Orthorhombic Rb2CuAuIBr5 from first principles

This crystal was built from Cs2CuAuI6 (I4/mmm; itself a constructed crystal) by replacing Cs by Rb, then replacing 83.3% of the I by Br in an ordered pattern.

HSE06: hybrid DFT (VASP), gave the structure
r2SCAN: meta-GGA DFT (VASP), relaxed for itself
PET-OMat-S: machine-learned potential, relaxed for itself

Computing times, on virtual CPUs of a shared Intel Xeon server
Method | k-points | One run
HSE06 (VASP) | 2×2×2 | not given
r2SCAN (VASP) | 4×4×4 | not given
TPSS (VASP) | 4×4×4 | not given
PBE0 (Quantum ESPRESSO) | 2×2×2 | 7 min on 16 CPUs
PET-OMat-S | n/a | under 1 s on 1 CPU
One run is the wall time to compute the 10-atom cell from scratch, at fixed geometry with those k-points, plus any analysis of its bands, orbitals and charges, which differs between methods. Semilocal runs correct the energies, forces and stresses of HSE06 (VASP) for a coarse k-mesh, and a single run's time leaves them out.

A machine-learned potential finds that this structure, once disturbed, distorts and gains at least 6 meV per atom. Spin-orbit coupling is left out of the properties listed below, though the crystal holds I. The formation energy's elemental references include the Br2 molecule and the I2 molecule. The HSE06 k-mesh is coarse, which can put its gap about 0.05 eV off.

data_Rb2CuAuIBr5
_symmetry_space_group_name_H-M 'Fmm2'
_symmetry_Int_Tables_number 42
_cell_length_a 10.969
_cell_length_b 11.437
_cell_length_c 11.108
_cell_angle_alpha 90
_cell_angle_beta 90
_cell_angle_gamma 90
loop_
_atom_site_label
_atom_site_fract_x
_atom_site_fract_y
_atom_site_fract_z
Cu1 0 0 0.9912
Br1 0 0.3001 0.4959
Br2 0.276 0 0.006
Br3 0 0 0.7314
I1 0 0 0.2704
Rb1 0.25 0.25 0.2483
Au1 0 0 0.5068

At 0 K, PET-OMat-S finds a vibration that is very soft or unstable.

Property | HSE06 | r2SCAN | PET-OMat-S
Band gap (eV) | 1.31 | 0.53 | n/a
Formation energy (eV/atom) | −1.000 | −1.116 | −0.987
Volume per atom (Å³) | 34.84 | 32.99 | 35.05
Harmonic-mean electron mass (m_e) | n/a | 0.292 | n/a

PBE0 typically makes a semiconductor's gap 0.5 eV too wide. The hybrid PBE0 in the program Quantum ESPRESSO disagrees on the band gap, giving 1.95 eV. Local-orbital PBEsol in the program GPAW disagrees on the harmonic-mean electron mass, giving 0.426 m_e.